Relaxed structures: Immm Na2PtO2(001) on P-3m1 SnS2(0001)

4 cells of Na2PtO2(001) on 5 of SnS2(0001), with [100] along [1-100]; the film is strained by +1.2% and +0.9% in the plane and −0.7% along its normal. The learned potential PET-MAD placed the film on the substrate, for up to three pairs of terminations. DFT then relaxed up to 6 Å on each side of the interface, with the rest of the substrate held and the rest of the film rigid, and the same atoms of each slab alone.

The interface (32 Na, 32 O, 16 Pt, 40 S and 20 Sn atoms), relaxed in r2SCAN+rVV10:
140
Lattice="0 6.3461 0 -9.1599 -3.1731 0 0 0 53.76" pbc="T T F"
S -7.326 -2.113 6.746
S -9.158 1.06 6.746
S -5.494 1.06 6.746
S -1.83 1.06 6.746
S -3.662 4.234 6.746
Sn -9.158 -3.17 8.211
Sn -7.326 0.003 8.211
Sn -3.662 0.003 8.211
Sn -5.494 3.176 8.211
Sn -1.83 3.176 8.211
S -5.496 -1.055 9.674
S -7.328 2.118 9.674
S -3.664 2.118 9.674
S 0 2.118 9.674
S -1.832 5.291 9.674
S -7.328 -2.115 12.671
S -5.496 1.058 12.671
S -1.832 1.058 12.671
S -3.664 4.231 12.671
S 0 4.231 12.671
Sn -7.328 0 14.135
Sn -3.664 0 14.135
Sn 0 0 14.135
Sn -5.496 3.173 14.135
Sn -1.832 3.173 14.135
S -5.496 -1.058 15.598
S -7.328 2.115 15.598
S -3.664 2.115 15.598
S 0 2.115 15.598
S -1.832 5.288 15.598
S -7.328 -2.115 18.599
S -5.496 1.058 18.599
S -1.832 1.058 18.599
S -3.664 4.231 18.599
S 0 4.231 18.599
Sn -7.328 0 20.063
Sn -3.664 0 20.063
Sn 0 0 20.063
Sn -5.496 3.173 20.063
Sn -1.832 3.173 20.063
S -5.496 -1.058 21.527
S -7.328 2.115 21.527
S -3.664 2.115 21.527
S 0 2.115 21.527
S -1.832 5.288 21.527
S -7.337 -2.095 24.52
S -5.497 1.038 24.498
S -1.826 1.034 24.496
S -9.145 1.083 24.518
S -3.663 4.278 24.507
Sn -5.49 3.16 25.926
Sn -1.838 3.157 25.917
Sn -9.156 -3.157 25.98
Sn -7.335 0.013 25.975
Sn -3.665 0.032 25.974
S -5.51 -1.05 27.458
S -7.294 2.124 27.48
S -3.664 2.117 27.458
S -0.046 2.124 27.476
S -1.832 5.295 27.456
Na -6.01 0.572 29.766
Na -1.44 0.57 29.766
Na -6.03 3.714 29.786
Na -1.426 3.705 29.785
O -8.313 -2.636 30.339
O -8.295 0.538 30.339
O -3.723 0.53 30.336
O -3.724 3.715 30.335
Pt -3.751 -1.05 31.584
Pt -8.336 -1.048 31.584
Pt -8.324 2.125 31.585
Pt -3.749 2.123 31.579
O -8.357 -2.635 32.882
O -8.351 0.538 32.882
O -3.773 0.539 32.879
O -3.774 3.706 32.879
Na -6.06 0.537 33.175
Na -1.482 0.537 33.175
Na -6.062 3.71 33.178
Na -1.481 3.711 33.178
Na -8.352 -1.048 34.581
Na -3.772 -1.05 34.577
Na -8.352 2.125 34.581
Na -3.772 2.123 34.58
O -6.061 -1.049 34.901
O -6.062 2.124 34.901
O -1.482 2.124 34.901
O -1.483 5.297 34.901
Pt -6.064 0.537 36.203
Pt -1.484 0.537 36.203
Pt -6.064 3.711 36.203
Pt -1.484 3.711 36.203
O -6.067 -1.05 37.516
O -6.067 2.123 37.516
O -1.487 2.123 37.516
O -1.487 5.296 37.516
Na -8.356 -1.049 37.839
Na -3.776 -1.049 37.839
Na -8.356 2.124 37.839
Na -3.776 2.124 37.839
Na -6.065 0.537 39.211
Na -1.485 0.537 39.211
Na -6.065 3.71 39.211
Na -1.485 3.71 39.211
O -8.355 -2.637 39.534
O -8.355 0.536 39.534
O -3.775 0.536 39.534
O -3.775 3.709 39.534
Pt -8.354 -1.049 40.846
Pt -3.774 -1.049 40.846
Pt -8.354 2.124 40.846
Pt -3.774 2.124 40.846
O -8.357 -2.636 42.159
O -8.357 0.537 42.159
O -3.777 0.537 42.159
O -3.777 3.71 42.159
Na -6.066 0.538 42.514
Na -1.486 0.538 42.514
Na -6.066 3.711 42.514
Na -1.486 3.711 42.514
Na -8.357 -1.051 43.846
Na -3.777 -1.052 43.846
Na -8.357 2.122 43.846
Na -3.777 2.122 43.846
O -6.067 -1.047 44.236
O -6.067 2.126 44.236
O -1.487 2.126 44.236
O -1.487 5.299 44.236
Pt -6.061 0.54 45.554
Pt -1.481 0.54 45.554
Pt -6.061 3.713 45.554
Pt -1.481 3.713 45.554
O -6.047 -1.046 46.84
O -6.047 2.127 46.84
O -1.467 2.127 46.84
O -1.467 5.3 46.84
Na -8.338 -1.053 47.006
Na -3.759 -1.053 47.006
Na -8.338 2.12 47.006
Na -3.759 2.12 47.006

The strained slab of Immm Na2PtO2(001) alone (32 Na, 32 O and 16 Pt atoms), relaxed in r2SCAN+rVV10:
80
Lattice="0 6.3461 0 -9.1599 -3.1731 0 0 0 30.24" pbc="T T F"
Na -6.057 0.532 6.663
Na -1.477 0.54 6.663
Na -6.057 3.705 6.662
Na -1.477 3.714 6.663
O -8.346 -2.632 6.807
O -8.346 0.541 6.807
O -3.766 0.54 6.807
O -3.767 3.713 6.807
Pt -8.352 -1.046 8.102
Pt -3.772 -1.047 8.102
Pt -8.352 2.127 8.102
Pt -3.772 2.126 8.102
O -8.358 -2.633 9.421
O -8.358 0.54 9.421
O -3.778 0.54 9.421
O -3.779 3.713 9.421
Na -6.068 0.539 9.802
Na -1.488 0.538 9.802
Na -6.068 3.712 9.802
Na -1.488 3.711 9.802
Na -8.358 -1.046 11.133
Na -3.778 -1.047 11.132
Na -8.358 2.127 11.132
Na -3.778 2.125 11.133
O -6.068 -1.048 11.491
O -6.068 2.125 11.491
O -1.488 2.125 11.491
O -1.488 5.298 11.491
Pt -6.07 0.539 12.796
Pt -1.49 0.539 12.796
Pt -6.07 3.712 12.796
Pt -1.49 3.712 12.796
O -6.072 -1.048 14.108
O -6.072 2.125 14.108
O -1.493 2.125 14.108
O -1.493 5.298 14.108
Na -8.362 -1.048 14.432
Na -3.782 -1.048 14.432
Na -8.362 2.125 14.432
Na -3.782 2.125 14.432
Na -6.071 0.538 15.804
Na -1.491 0.538 15.804
Na -6.071 3.711 15.804
Na -1.491 3.711 15.804
O -8.361 -2.636 16.127
O -8.361 0.537 16.127
O -3.781 0.537 16.127
O -3.781 3.71 16.127
Pt -8.36 -1.048 17.439
Pt -3.78 -1.048 17.439
Pt -8.36 2.125 17.439
Pt -3.78 2.125 17.439
O -8.362 -2.635 18.752
O -8.362 0.538 18.752
O -3.783 0.538 18.752
O -3.783 3.711 18.752
Na -6.072 0.539 19.106
Na -1.492 0.539 19.106
Na -6.072 3.712 19.106
Na -1.492 3.712 19.106
Na -8.363 -1.05 20.438
Na -3.783 -1.05 20.438
Na -8.363 2.123 20.438
Na -3.783 2.123 20.438
O -6.073 -1.046 20.829
O -6.073 2.127 20.829
O -1.493 2.127 20.829
O -1.493 5.3 20.829
Pt -6.066 0.542 22.146
Pt -1.486 0.542 22.146
Pt -6.066 3.715 22.146
Pt -1.486 3.715 22.146
O -6.053 -1.045 23.432
O -6.053 2.128 23.432
O -1.473 2.128 23.432
O -1.473 5.301 23.432
Na -8.344 -1.051 23.598
Na -3.764 -1.051 23.598
Na -8.344 2.122 23.598
Na -3.764 2.122 23.598
